Relaxed point defects in NaGeP (P63mc)

Each is one defect in a periodic cell, named by the atoms that it adds and removes. Nearby atoms may have rearranged, and its site needn't be the most stable one. Unless it was free, the lattice is the bulk crystal's, which may come from another functional.

One P vacancy (Ge18Na18P17, charge -3), loosely relaxed in r2SCAN+rVV10:
53
Lattice="10.8965 0 0 5.4482 9.4366 0 0 0 11.1895" pbc="T T T"
Na 7.21 2.135 0.047
Na 9.089 5.274 0.01
Na 7.269 8.403 0.043
Na 5.478 5.239 0.124
Na 14.574 8.318 0.053
Na 10.896 8.396 0.108
Na 12.654 5.079 0.295
Na 3.388 2.151 0.371
Ge 9.111 3.212 2.146
Ge 0.053 0.048 2.206
Ge 7.343 6.343 2.337
Ge 7.312 0.014 2.368
Ge 3.682 0.082 2.43
Ge 5.418 3.111 2.416
Ge 11.001 6.265 2.404
Ge 14.49 6.296 2.394
Ge 11.371 2.432 2.927
P 7.361 2.175 3.421
P 9.134 5.218 3.447
P 5.5 5.281 3.463
P 10.933 8.377 3.502
P 14.623 8.425 3.458
P 7.262 8.453 3.458
P 12.757 5.227 3.556
P 3.772 2.055 3.678
Na 9.338 1.211 5.271
Na 5.589 1.047 5.543
Na 1.851 1.143 5.453
Na 3.641 4.196 5.502
Na 7.304 4.218 5.521
Na 10.989 4.213 5.484
Na 5.473 7.364 5.537
Na 9.114 7.382 5.496
Na 12.79 7.361 5.5
Ge 0.02 0.024 7.909
Ge 3.649 0.01 7.935
Ge 7.28 0.002 7.901
Ge 9.097 3.134 7.893
Ge 1.855 3.167 7.92
Ge 5.43 3.165 7.943
Ge 3.643 6.264 7.938
Ge 7.297 6.306 7.897
Ge 10.91 6.313 7.925
P 9.079 1.045 9.085
P 1.828 1.077 9.111
P 5.466 1.054 9.116
P 7.278 4.216 9.072
P 10.914 4.197 9.084
P 5.472 7.337 9.074
P 9.086 7.348 9.118
P 12.727 7.348 9.112
P 3.628 4.198 9.175
Na 10.807 2.05 11.164

One P vacancy (Ge18Na18P17, charge -1), relaxed in r2SCAN+rVV10:
53
Lattice="10.8965 0 0 5.4482 9.4366 0 0 0 11.1895" pbc="T T T"
Na 10.868 2.046 0.003
Na 7.219 8.353 0.023
Na 14.603 8.358 0.039
Na 3.593 2.095 0.089
Na 7.322 2.124 0.089
Na 9.087 5.228 0.082
Na 12.679 5.222 0.079
Na 10.9 8.392 0.062
Ge 0.068 0.06 2.316
Ge 7.251 6.338 2.308
Ge 3.622 0.005 2.376
Ge 7.305 0.022 2.37
Ge 5.483 3.174 2.377
Ge 3.628 6.283 2.365
Ge 10.899 6.326 2.4
Ge 12.35 3.02 2.468
Ge 9.415 3.136 2.459
P 3.522 2.112 3.526
P 7.412 2.118 3.523
P 5.459 5.271 3.513
P 9.06 5.264 3.471
P 7.242 8.387 3.48
P 10.911 8.443 3.542
P 14.584 8.4 3.487
P 12.658 5.181 3.558
Na 1.816 1.008 5.532
Na 10.853 4.219 5.543
Na 9.09 7.348 5.54
Na 9.078 1.008 5.556
Na 5.462 1.104 5.551
Na 3.622 4.201 5.576
Na 7.296 4.214 5.565
Na 5.461 7.348 5.585
Na 12.718 7.334 5.551
Ge 10.895 0.027 7.913
Ge 5.446 3.132 7.931
Ge 9.088 3.125 7.919
Ge 12.693 3.124 7.911
Ge 7.308 6.288 7.885
Ge 10.896 6.312 7.935
Ge 14.501 6.274 7.895
Ge 9.089 9.434 7.953
Ge 12.699 9.429 7.952
P 5.453 7.321 9.009
P 1.806 1.045 9.111
P 9.077 1.038 9.106
P 5.446 1.059 9.14
P 3.609 4.182 9.083
P 7.269 4.202 9.075
P 10.889 4.194 9.084
P 9.077 7.335 9.124
P 12.722 7.329 9.123
Na 5.436 5.281 11.185

One P vacancy (Ge18Na18P17, charge -2, atomic moments summing to 0.4 μB), relaxed in r2SCAN+rVV10:
53
Lattice="10.8965 0 0 5.4482 9.4366 0 0 0 11.1895" pbc="T T T"
Na 10.884 2.084 0.017
Na 5.447 5.273 0.02
Na 7.22 8.365 0.033
Na 3.573 2.123 0.113
Na 7.334 2.132 0.115
Na 9.084 5.185 0.113
Na 12.68 5.188 0.109
Na 10.901 8.39 0.078
Na 14.611 8.363 0.06
Ge 10.956 0.111 2.318
Ge 7.261 6.344 2.332
Ge 3.625 0.014 2.384
Ge 7.298 0.028 2.382
Ge 5.471 3.144 2.384
Ge 10.883 6.303 2.402
Ge 14.506 6.303 2.36
Ge 12.362 2.996 2.503
Ge 9.425 3.064 2.514
P 3.555 2.113 3.528
P 7.361 2.126 3.524
P 9.056 5.241 3.479
P 12.676 5.202 3.538
P 5.444 5.269 3.496
P 7.235 8.415 3.483
P 10.913 8.423 3.536
P 14.6 8.411 3.467
Na 1.812 1.034 5.512
Na 9.071 1.018 5.522
Na 5.458 1.104 5.538
Na 10.861 4.212 5.502
Na 9.09 7.345 5.527
Na 12.728 7.346 5.532
Na 3.612 4.197 5.56
Na 7.287 4.205 5.55
Na 5.459 7.347 5.567
Ge 10.893 0.026 7.9
Ge 5.446 3.128 7.911
Ge 9.092 3.124 7.9
Ge 12.7 3.132 7.901
Ge 7.305 6.287 7.877
Ge 10.901 6.313 7.939
Ge 14.493 6.289 7.887
Ge 9.09 9.431 7.946
Ge 12.7 9.423 7.957
P 5.452 7.323 9.007
P 1.807 1.046 9.103
P 9.082 1.041 9.1
P 5.441 1.06 9.139
P 3.619 4.189 9.071
P 7.271 4.196 9.061
P 10.893 4.189 9.082
P 9.072 7.328 9.127
P 12.723 7.325 9.142

One Ge vacancy (Ge17Na18P18, charge -2), loosely relaxed in r2SCAN+rVV10:
53
Lattice="10.8965 0 0 5.4482 9.4366 0 0 0 11.1895" pbc="T T T"
Na 3.637 2.106 0.06
Na 7.268 2.127 0.102
Na 10.895 2.129 0.135
Na 5.489 5.237 0.103
Na 9.072 5.237 0.06
Na 12.759 5.254 0.092
Na 7.291 8.355 0.117
Na 10.926 8.406 0.086
Na 14.527 8.386 0.196
Ge 12.678 3.134 2.275
Ge 9.051 9.419 2.258
Ge 5.461 3.163 2.357
Ge 9.124 3.203 2.361
Ge 7.344 6.303 2.363
Ge 10.928 6.298 2.412
Ge 14.553 6.393 2.481
Ge 12.792 9.403 2.477
P 7.034 8.539 3.118
P 10.902 1.85 3.164
P 3.618 2.089 3.433
P 7.285 2.146 3.516
P 12.751 5.175 3.499
P 5.504 5.25 3.52
P 10.84 8.449 3.498
P 9.124 5.261 3.58
P 14.384 8.317 3.799
Na 1.75 1.012 5.364
Na 10.927 4.008 5.401
Na 8.919 7.45 5.398
Na 9.159 1.054 5.488
Na 5.478 7.405 5.483
Na 5.478 1.061 5.558
Na 3.66 4.212 5.558
Na 7.298 4.213 5.611
Na 12.573 7.259 5.607
Ge 5.442 3.134 7.934
Ge 9.119 3.113 7.946
Ge 7.257 6.33 7.946
Ge 10.897 6.28 7.933
Ge 3.616 0.004 7.95
Ge 7.28 0.013 7.964
Ge 1.82 3.125 7.957
Ge 3.654 6.285 7.966
Ge 5.457 9.436 7.966
P 5.443 1.052 9.129
P 3.641 4.18 9.135
P 7.273 4.194 9.071
P 10.903 4.192 9.126
P 9.085 7.339 9.118
P 12.718 7.34 9.129
P 1.805 1.037 9.156
P 9.097 1.042 9.169
P 5.451 7.349 9.166

One Ge vacancy (Ge17Na18P18, charge -1, atomic moments summing to 0.5 μB), loosely relaxed in r2SCAN+rVV10:
53
Lattice="10.8965 0 0 5.4482 9.4366 0 0 0 11.1895" pbc="T T T"
Na 3.643 2.113 0.037
Na 9.068 5.235 0.043
Na 7.284 2.145 0.054
Na 10.891 2.126 0.133
Na 5.501 5.234 0.059
Na 12.731 5.22 0.056
Na 14.452 8.342 0.07
Na 7.291 8.364 0.13
Na 10.889 8.406 0.053
Ge 3.599 0.006 2.306
Ge 12.692 3.125 2.314
Ge 7.311 0.024 2.376
Ge 5.467 3.16 2.351
Ge 9.133 3.201 2.362
Ge 3.669 6.319 2.387
Ge 7.343 6.302 2.368
Ge 10.917 6.297 2.381
P 10.904 1.894 3.252
P 7.109 8.491 3.264
P 3.634 2.103 3.477
P 7.291 2.139 3.514
P 12.735 5.218 3.513
P 5.495 5.252 3.519
P 10.887 8.424 3.503
P 9.127 5.264 3.576
P 14.4 8.32 3.625
Na 1.773 1.033 5.446
Na 9.143 1.053 5.512
Na 10.915 4.035 5.459
Na 5.476 7.395 5.514
Na 8.96 7.422 5.465
Na 5.472 1.066 5.582
Na 3.66 4.206 5.587
Na 7.295 4.213 5.622
Na 12.61 7.276 5.639
Ge 5.447 3.138 7.929
Ge 10.876 6.276 7.942
Ge 0.007 0 7.964
Ge 3.617 0.005 7.953
Ge 1.819 3.126 7.96
Ge 9.112 3.117 7.951
Ge 3.644 6.302 7.965
Ge 7.254 6.324 7.954
Ge 12.729 9.435 7.964
P 5.449 1.054 9.117
P 3.642 4.192 9.118
P 7.27 4.193 9.077
P 10.901 4.186 9.128
P 9.073 7.345 9.125
P 12.698 7.33 9.123
P 1.802 1.037 9.156
P 9.094 1.038 9.156
P 5.446 7.355 9.16

One interstitial P atom (Ge18Na18P19, charge +1), loosely relaxed in r2SCAN+rVV10:
55
Lattice="10.8965 0 0 5.4482 9.4366 0 0 0 11.1895" pbc="T T T"
Na 7.313 2.125 0.026
Na 3.834 2.407 0.025
Na 9.236 5.071 0.024
Na 10.782 2.255 0.086
Na 5.314 5.193 0.067
P 1.947 0.413 0.272
Ge 7.241 0.06 2.275
Ge 10.687 0.072 2.322
Ge 3.409 0.159 2.315
Ge 12.627 3.318 2.319
Ge 10.877 6.253 2.341
Ge 5.446 3.229 2.367
Ge 9.039 3.197 2.42
Ge 7.248 6.255 2.409
Ge 14.48 6.361 2.427
P 10.752 8.486 3.258
P 3.554 2.208 3.431
P 7.123 8.458 3.421
P 7.215 2.117 3.522
P 10.887 2.146 3.519
P 5.413 5.287 3.581
P 9.072 5.287 3.589
P 12.682 5.334 3.617
P 14.359 8.445 3.611
Na 9.045 7.388 5.542
Na 1.817 1.072 5.615
Na 5.437 1.098 5.556
Na 9.079 1.115 5.615
Na 3.615 4.211 5.644
Na 7.265 4.198 5.614
Na 10.899 4.2 5.626
Na 5.404 7.383 5.615
Na 12.647 7.398 5.611
Ge 11.003 6.275 7.846
Ge 7.332 0.038 7.947
Ge 5.484 3.156 7.945
Ge 9.118 3.161 7.93
Ge 7.299 6.286 7.869
Ge 14.508 6.298 7.867
Ge 9.211 9.399 7.959
Ge 0.095 0.004 8.074
Ge 1.888 3.049 8.068
P 9.194 7.256 9.009
P 5.522 1.065 9.134
P 9.142 1.093 9.142
P 3.665 4.241 9.087
P 7.297 4.228 9.099
P 10.948 4.207 9.07
P 5.434 7.281 9.051
P 12.744 7.364 9.081
P 2.006 0.925 9.268
Na 7.318 7.309 10.975
Na 12.705 5.326 11.17
Na 10.837 8.411 11.165
Na 14.578 8.423 11.168

One interstitial P atom (Ge18Na18P19, charge +3), relaxed in r2SCAN+rVV10:
55
Lattice="10.8965 0 0 5.4482 9.4366 0 0 0 11.1895" pbc="T T T"
Na 3.737 2.334 0.04
Na 10.778 2.394 0.007
P 1.765 0.346 0.462
Ge 7.251 0.131 2.134
Ge 10.902 6.21 2.288
Ge 3.693 6.268 2.266
Ge 5.481 3.208 2.353
Ge 9.03 3.198 2.376
Ge 12.695 3.361 2.355
Ge 7.306 6.201 2.421
Ge 3.464 0.144 2.49
Ge 0.141 0.156 2.514
P 10.852 8.449 3.191
P 14.551 8.478 3.233
P 7.251 2.084 3.505
P 3.592 2.232 3.479
P 10.918 2.245 3.523
P 9.138 5.25 3.608
P 5.444 5.271 3.566
P 12.758 5.439 3.572
P 7.256 8.358 3.564
Na 5.44 1.11 5.6
Na 9.078 1.118 5.6
Na 7.265 4.18 5.613
Na 9.124 7.342 5.635
Na 12.729 7.471 5.575
Na 1.808 1.061 5.712
Na 3.633 4.245 5.667
Na 10.948 4.254 5.696
Na 5.396 7.332 5.651
Ge 10.988 6.35 7.845
Ge 5.426 3.149 7.924
Ge 9.071 3.159 7.905
Ge 7.279 6.284 7.854
Ge 14.449 6.282 7.883
Ge 7.278 0.038 7.982
Ge 1.809 3.019 8.133
Ge 9.067 9.426 8.083
Ge 16.319 9.422 8.068
P 10.883 4.265 9.023
P 5.398 7.248 9.024
P 9.153 7.246 9.037
P 5.446 1.08 9.137
P 3.616 4.206 9.087
P 7.247 4.224 9.055
P 12.722 7.378 9.107
P 9.071 1.109 9.157
P 1.792 0.927 9.375
Na 7.272 7.277 10.966
Na 7.246 2.174 11.139
Na 12.712 5.315 11.109
Na 10.851 8.385 11.133
Na 14.599 8.411 11.131
Na 5.316 5.096 11.153
Na 9.193 5.089 11.164

One interstitial P atom (Ge18Na18P19, charge -1), relaxed in r2SCAN+rVV10:
55
Lattice="10.8965 0 0 5.4482 9.4366 0 0 0 11.1895" pbc="T T T"
Na 10.883 2.105 0.02
Na 3.693 2.172 0.03
Na 14.491 8.335 0
Na 7.185 2.148 0.053
Ge 5.441 3.23 2.225
Ge 9.081 3.165 2.22
Ge 12.702 3.175 2.215
Ge 7.312 6.259 2.261
Ge 14.492 6.259 2.265
Ge 5.461 9.357 2.255
Ge 9.139 9.407 2.264
Ge 12.691 9.415 2.285
Ge 10.914 6.3 2.357
P 3.658 2.143 3.349
P 10.901 2.059 3.323
P 7.229 2.151 3.36
P 5.456 5.285 3.442
P 14.513 8.347 3.43
P 7.315 8.352 3.414
P 9.106 5.203 3.478
P 12.717 5.197 3.491
P 10.908 8.414 3.534
Na 2.409 0.927 5.409
Na 8.472 0.957 5.45
Na 5.44 1.12 5.618
Na 10.893 3.741 5.616
Na 3.662 4.225 5.576
Na 7.246 4.235 5.572
Na 9.083 7.23 5.596
Na 12.718 7.244 5.585
Na 5.457 7.538 5.59
P 10.898 0.799 6.235
Ge 1.882 3.059 7.894
Ge 9.006 3.083 7.913
Ge 10.903 6.234 7.869
Ge 3.653 6.282 7.906
Ge 7.259 6.252 7.94
Ge 5.449 3.144 7.999
Ge 9.061 9.423 7.995
Ge 12.695 9.432 7.99
Ge 10.883 0.128 8.319
P 10.898 4.123 8.997
P 5.431 1.027 9.149
P 3.655 4.234 9.134
P 5.445 7.333 9.107
P 9.1 7.28 9.079
P 12.706 7.288 9.064
P 7.228 4.202 9.176
P 1.918 1.101 9.29
P 8.946 1.103 9.284
Na 9.099 5.194 11.129
Na 12.689 5.199 11.119
Na 5.441 5.286 11.169
Na 7.314 8.329 11.186
Na 10.91 8.352 11.154

One interstitial P atom (Ge18Na18P19, charge +2, atomic moments summing to 0.5 μB), relaxed in r2SCAN+rVV10:
55
Lattice="10.8965 0 0 5.4482 9.4366 0 0 0 11.1895" pbc="T T T"
Na 3.782 2.379 0.026
Na 5.32 5.144 0.028
Na 10.784 2.331 0.054
P 1.851 0.38 0.331
Ge 7.218 0.095 2.214
Ge 12.656 3.34 2.337
Ge 10.877 6.239 2.321
Ge 10.843 0.111 2.438
Ge 3.42 0.154 2.371
Ge 5.448 3.213 2.362
Ge 9.017 3.199 2.391
Ge 7.262 6.221 2.41
Ge 14.516 6.313 2.359
P 10.78 8.471 3.239
P 14.421 8.455 3.445
P 7.221 2.105 3.518
P 3.56 2.212 3.456
P 10.889 2.202 3.513
P 7.183 8.405 3.474
P 5.416 5.275 3.575
P 9.09 5.266 3.595
P 12.702 5.378 3.604
Na 1.813 1.067 5.645
Na 5.426 1.102 5.579
Na 9.076 1.118 5.61
Na 7.264 4.192 5.621
Na 5.409 7.35 5.63
Na 9.094 7.364 5.577
Na 12.693 7.44 5.596
Na 3.617 4.225 5.663
Na 10.92 4.221 5.666
Ge 11.006 6.308 7.844
Ge 5.475 3.16 7.936
Ge 9.11 3.159 7.932
Ge 7.3 6.287 7.865
Ge 14.489 6.296 7.876
Ge 7.324 0.037 7.962
Ge 9.151 9.41 8
Ge 1.867 3.037 8.09
Ge 5.497 9.433 8.072
P 5.424 7.27 9.041
P 9.186 7.256 9.018
P 5.494 1.07 9.121
P 3.656 4.228 9.084
P 7.288 4.231 9.089
P 10.937 4.234 9.053
P 12.741 7.373 9.093
P 9.122 1.094 9.157
P 1.924 0.926 9.311
Na 7.305 7.278 10.966
Na 12.714 5.335 11.145
Na 10.842 8.399 11.147
Na 7.277 2.14 11.174
Na 9.234 5.085 11.188
Na 14.591 8.419 11.174

One interstitial Ge atom (Ge19Na18P18, charge +4), relaxed in r2SCAN+rVV10:
55
Lattice="10.8965 0 0 5.4482 9.4366 0 0 0 11.1895" pbc="T T T"
Ge 1.756 1.016 0.746
Ge 7.254 0.096 2.19
Ge 3.726 6.254 2.189
Ge 10.821 6.262 2.224
Ge 5.499 3.178 2.366
Ge 9.052 3.171 2.39
Ge 7.27 6.255 2.396
Ge 0.094 0.056 2.63
Ge 3.518 0.067 2.589
Ge 1.825 3.034 2.581
P 12.728 5.275 3.297
P 10.906 8.399 3.315
P 14.506 8.386 3.315
P 7.272 2.077 3.524
P 5.433 5.267 3.534
P 3.703 2.142 3.625
P 9.106 5.259 3.553
P 10.848 2.149 3.659
P 7.27 8.318 3.673
Na 12.727 7.348 5.549
Na 7.26 4.196 5.616
Na 5.497 1.059 5.692
Na 9.042 1.062 5.686
Na 3.659 4.237 5.675
Na 10.879 4.241 5.686
Na 5.431 7.286 5.708
Na 9.112 7.291 5.696
Na 1.82 1.052 5.792
Ge 5.436 3.157 7.928
Ge 9.06 3.174 7.918
Ge 7.282 6.252 7.923
Ge 10.971 6.322 7.882
Ge 14.483 6.288 7.921
Ge 12.731 9.392 7.924
Ge 0.018 0.008 8.077
Ge 3.595 0.008 8.101
Ge 1.801 3.096 8.11
P 5.488 1.041 9.067
P 9.044 1.062 9.082
P 3.63 4.221 9.109
P 7.246 4.181 9.108
P 10.864 4.273 9.076
P 5.427 7.287 9.063
P 9.136 7.274 9.067
P 12.722 7.34 9.107
P 1.802 1.031 9.38
Na 7.281 7.784 11.038
Na 7.256 2.092 11.136
Na 4.104 2.346 11.097
Na 10.392 2.43 11.058
Na 5.426 5.228 11.137
Na 12.71 5.257 11.139
Na 10.915 8.376 11.115
Na 14.525 8.383 11.112
Na 9.059 5.234 11.165

One interstitial Ge atom (Ge19Na18P18, charge +2), relaxed in r2SCAN+rVV10:
55
Lattice="10.8965 0 0 5.4482 9.4366 0 0 0 11.1895" pbc="T T T"
Na 3.613 2.089 0.026
Na 5.434 5.27 0.038
Na 7.226 2.118 0.081
Na 9.056 5.207 0.065
Na 12.737 5.223 0.076
Na 10.919 8.427 0.053
Na 10.842 2.51 0.241
Na 14.123 8.23 0.227
Na 7.78 8.106 0.311
Ge 3.653 0.042 2.412
Ge 7.219 0.024 2.414
Ge 10.828 0.04 2.42
Ge 1.817 3.147 2.385
Ge 5.424 3.159 2.355
Ge 9.04 3.176 2.42
Ge 7.247 6.247 2.414
Ge 10.864 6.311 2.376
Ge 14.522 6.282 2.391
P 3.631 2.13 3.544
P 7.227 2.123 3.546
P 5.429 5.232 3.547
P 12.693 5.249 3.52
P 7.241 8.407 3.494
P 10.881 2.135 3.56
P 9.07 5.26 3.58
P 10.881 8.398 3.571
P 14.482 8.386 3.552
Na 1.885 1.107 5.535
Na 5.445 7.295 5.529
Na 5.458 1.077 5.616
Na 9.018 1.097 5.552
Na 3.642 4.197 5.594
Na 7.244 4.186 5.617
Na 10.906 4.233 5.61
Na 9.087 7.341 5.576
Na 12.674 7.305 5.58
Ge 0.022 0.021 7.631
Ge 12.708 3.245 7.923
Ge 7.351 6.235 7.926
Ge 14.453 6.246 7.903
Ge 9.178 9.366 7.901
Ge 5.462 3.132 7.956
Ge 9.105 3.162 8.013
Ge 10.885 6.274 7.968
Ge 12.718 9.362 7.968
P 1.839 1.038 8.912
P 5.449 7.369 8.889
P 5.475 1.034 9.125
P 9.184 0.956 9.064
P 3.643 4.185 9.13
P 9.089 7.331 9.137
P 12.7 7.296 9.138
P 7.253 4.178 9.171
P 10.908 4.202 9.164
Ge 5.594 9.346 10.418

One interstitial Ge atom (Ge19Na18P18, charge +3, atomic moments summing to 0.5 μB), relaxed in r2SCAN+rVV10:
55
Lattice="10.8965 0 0 5.4482 9.4366 0 0 0 11.1895" pbc="T T T"
Na 3.63 2.095 0.035
Na 5.44 5.255 0.043
Na 7.21 2.122 0.076
Na 9.054 5.206 0.06
Na 12.739 5.223 0.07
Na 10.906 8.425 0.053
Na 10.862 2.556 0.247
Na 14.094 8.191 0.231
Na 7.769 8.089 0.293
Ge 3.664 0.041 2.399
Ge 7.215 0.036 2.405
Ge 1.843 3.167 2.382
Ge 5.424 3.16 2.361
Ge 9.021 3.187 2.401
Ge 7.258 6.223 2.411
Ge 3.641 6.256 2.382
Ge 10.87 6.31 2.381
Ge 16.324 9.433 2.455
P 3.634 2.122 3.541
P 7.228 2.125 3.54
P 10.884 2.124 3.488
P 12.703 5.259 3.528
P 7.271 8.381 3.489
P 14.496 8.381 3.511
P 5.436 5.227 3.557
P 9.082 5.252 3.586
P 10.886 8.402 3.567
Na 1.879 1.101 5.515
Na 9.009 1.103 5.522
Na 5.448 7.28 5.53
Na 5.453 1.084 5.62
Na 3.648 4.196 5.609
Na 7.238 4.186 5.619
Na 10.907 4.208 5.597
Na 9.089 7.339 5.593
Na 12.703 7.332 5.585
Ge 10.902 0.027 7.603
Ge 10.904 6.279 7.931
Ge 9.153 9.373 7.945
Ge 5.455 3.138 7.958
Ge 9.088 3.181 8.013
Ge 12.7 3.213 7.959
Ge 7.345 6.24 7.964
Ge 14.467 6.265 7.953
Ge 12.71 9.369 7.98
P 1.786 1.008 8.929
P 5.456 7.424 8.907
P 9.185 0.969 9.027
P 5.466 1.041 9.132
P 3.64 4.182 9.141
P 10.898 4.22 9.142
P 9.116 7.312 9.131
P 12.689 7.302 9.141
P 7.241 4.178 9.186
Ge 5.545 9.38 10.439

One interstitial Ge atom (Ge19Na18P18, charge +1, atomic moments summing to 0.4 μB), relaxed in r2SCAN+rVV10:
55
Lattice="10.8965 0 0 5.4482 9.4366 0 0 0 11.1895" pbc="T T T"
Na 3.559 2.06 0.015
Na 7.242 2.089 0.037
Na 5.437 5.244 0.033
Na 9.042 5.199 0.015
Na 12.737 5.257 0.023
Na 14.251 8.23 0.096
Na 10.79 2.675 0.242
Na 7.802 7.983 0.272
Ge 5.42 3.135 2.346
Ge 3.648 0.014 2.397
Ge 10.888 0.034 2.435
Ge 9.033 3.174 2.437
Ge 12.707 3.161 2.392
Ge 7.254 6.23 2.437
Ge 10.858 6.279 2.361
Ge 14.525 6.295 2.379
Ge 12.707 9.434 2.37
P 3.619 2.107 3.536
P 7.225 2.096 3.534
P 5.422 5.21 3.546
P 12.698 5.266 3.523
P 7.274 8.381 3.537
P 10.905 8.378 3.526
P 14.51 8.39 3.549
P 10.886 2.137 3.576
P 9.077 5.248 3.606
Na 1.841 1.066 5.587
Na 5.445 1.053 5.591
Na 9.038 1.085 5.58
Na 3.624 4.196 5.602
Na 7.257 4.184 5.648
Na 10.913 4.22 5.627
Na 5.45 7.289 5.568
Na 9.103 7.348 5.604
Na 12.679 7.337 5.607
Ge 16.309 9.406 7.775
Ge 12.708 3.226 7.922
Ge 14.481 6.247 7.888
Ge 10.883 6.279 7.891
Ge 9.167 9.391 7.883
Ge 12.662 9.421 7.911
Ge 5.438 3.142 7.954
Ge 9.092 3.125 7.994
Ge 7.275 6.279 7.951
P 1.83 1.034 8.947
P 5.445 1.043 9.114
P 9.108 0.968 9.118
P 3.623 4.194 9.125
P 7.25 4.182 9.142
P 10.896 4.223 9.113
P 9.098 7.33 9.085
P 12.686 7.319 9.051
P 5.411 7.359 9.062
Ge 0.319 0.12 10.609
Na 10.95 8.405 11.187

P in place of one Na atom (Ge18Na17P19, charge +2), relaxed in r2SCAN+rVV10:
54
Lattice="10.8965 0 0 5.4482 9.4366 0 0 0 11.1895" pbc="T T T"
Na 9.001 5.446 0.023
Na 12.796 5.401 0.037
P 10.864 2.983 0.334
Ge 5.431 3.222 2.141
Ge 3.662 6.292 2.324
Ge 10.88 6.42 2.312
Ge 5.475 9.304 2.345
Ge 9.076 9.312 2.286
Ge 12.755 9.349 2.274
Ge 9.232 3.2 2.431
Ge 12.511 3.191 2.383
Ge 7.21 6.298 2.351
P 3.571 2.112 3.195
P 7.286 2.126 3.237
P 12.666 5.273 3.424
P 10.884 1.995 3.536
P 5.434 5.186 3.502
P 9.106 5.292 3.464
P 14.517 8.351 3.548
P 7.309 8.345 3.586
P 10.922 8.475 3.55
Na 1.839 0.992 5.627
Na 5.459 1.086 5.582
Na 3.612 4.189 5.574
Na 7.278 4.206 5.578
Na 5.451 7.303 5.624
Na 12.713 7.333 5.645
Na 9.055 0.976 5.651
Na 10.896 4.164 5.705
Na 9.112 7.347 5.681
Ge 3.672 0.028 7.881
Ge 3.602 6.231 7.905
Ge 7.294 6.246 7.893
Ge 5.467 9.409 7.931
Ge 12.681 9.396 7.909
Ge 5.477 3.133 7.959
Ge 1.805 3.063 8.087
Ge 9.088 3.059 8.076
Ge 10.902 6.141 8.193
P 5.446 7.277 9.016
P 1.859 0.929 9.128
P 9.063 0.927 9.107
P 5.461 1.041 9.089
P 3.642 4.166 9.124
P 7.272 4.199 9.14
P 12.738 7.319 9.123
P 9.054 7.374 9.074
P 10.895 3.982 9.418
Na 3.576 2.026 11.144
Na 7.344 2.045 11.135
Na 5.439 5.28 11.127
Na 10.902 8.414 11.118
Na 7.174 8.395 11.163
Na 14.633 8.418 11.168

P in place of one Na atom (Ge18Na17P19, charge -2), loosely relaxed in r2SCAN+rVV10:
54
Lattice="10.8965 0 0 5.4482 9.4366 0 0 0 11.1895" pbc="T T T"
Na 7.595 2.165 0.003
Na 5.443 5.154 0.034
Na 9.02 5.34 0.044
Na 7.195 8.502 0.016
Na 10.887 8.479 0.034
Na 14.577 8.472 0.027
Na 12.713 5.251 0.087
Ge 10.877 6.33 2.335
Ge 5.451 9.419 2.34
Ge 3.651 0.029 2.42
Ge 7.27 0.017 2.421
Ge 1.902 3.085 2.374
Ge 5.484 3.078 2.418
Ge 9.046 3.139 2.396
Ge 3.634 6.276 2.36
Ge 7.271 6.297 2.382
P 10.919 2.082 3.494
P 5.453 5.236 3.53
P 12.696 5.244 3.5
P 7.274 8.389 3.548
P 14.539 8.354 3.543
P 9.096 5.268 3.55
P 10.914 8.374 3.57
P 3.714 2.075 3.666
P 7.244 2.059 3.668
Na 1.842 1.009 5.579
Na 9.102 0.992 5.574
Na 3.637 4.193 5.585
Na 7.265 4.189 5.595
Na 10.906 4.154 5.569
Na 5.461 7.327 5.616
Na 9.125 7.334 5.624
Na 12.693 7.295 5.616
Na 5.468 1.002 5.67
Ge 9.003 3.03 7.813
Ge 1.888 3.061 7.824
Ge 9.112 9.388 7.839
Ge 5.428 3.165 7.914
Ge 7.275 6.269 7.934
Ge 12.683 9.333 7.878
Ge 5.44 9.39 7.91
Ge 10.899 6.178 8.026
Ge 14.499 6.253 7.975
P 1.85 0.987 9.002
P 5.444 1.036 9.037
P 9.04 0.979 9.037
P 10.879 3.955 9.013
P 3.601 4.144 9.118
P 7.287 4.162 9.073
P 5.445 7.298 9.108
P 9.077 7.335 9.104
P 12.687 7.296 9.166
P 10.801 3.249 10.969
Na 3.341 2.112 11.175

P in place of one Na atom (Ge18Na17P19, charge +1, atomic moments summing to 0.5 μB), relaxed in r2SCAN+rVV10:
54
Lattice="10.8965 0 0 5.4482 9.4366 0 0 0 11.1895" pbc="T T T"
Na 9.036 5.362 0.037
Na 12.808 5.434 0.038
Na 14.618 8.436 0.019
P 10.978 3.06 0.241
Ge 5.409 3.179 2.226
Ge 12.476 3.209 2.3
Ge 3.642 6.31 2.326
Ge 10.842 6.391 2.307
Ge 5.443 9.339 2.329
Ge 9.066 9.341 2.318
Ge 9.037 3.174 2.366
Ge 7.216 6.307 2.361
Ge 12.699 9.4 2.359
P 3.509 2.134 3.247
P 12.652 5.268 3.407
P 10.809 2.048 3.452
P 7.162 2.103 3.461
P 5.416 5.214 3.504
P 9.08 5.262 3.481
P 7.268 8.373 3.57
P 10.887 8.421 3.577
P 14.504 8.362 3.554
Na 1.811 1.011 5.582
Na 9.054 0.996 5.628
Na 5.43 1.053 5.593
Na 3.635 4.181 5.555
Na 7.266 4.204 5.593
Na 10.896 4.165 5.641
Na 5.45 7.309 5.623
Na 9.079 7.318 5.638
Na 12.711 7.318 5.646
Ge 3.637 6.235 7.923
Ge 7.316 6.243 7.913
Ge 5.477 9.403 7.932
Ge 9.152 9.414 7.86
Ge 12.719 9.402 7.908
Ge 1.892 3.045 7.996
Ge 5.513 3.126 7.95
Ge 9.149 3.054 8.084
Ge 10.936 6.15 8.152
P 5.475 7.278 9.047
P 1.898 0.929 9.078
P 9.089 0.934 9.132
P 5.478 1.027 9.08
P 3.681 4.153 9.114
P 7.315 4.184 9.139
P 9.088 7.345 9.095
P 12.757 7.329 9.12
P 11.022 3.974 9.339
Na 3.549 2.042 11.156
Na 7.349 2.062 11.173
Na 5.471 5.24 11.167
Na 7.192 8.429 11.177
Na 10.894 8.421 11.156
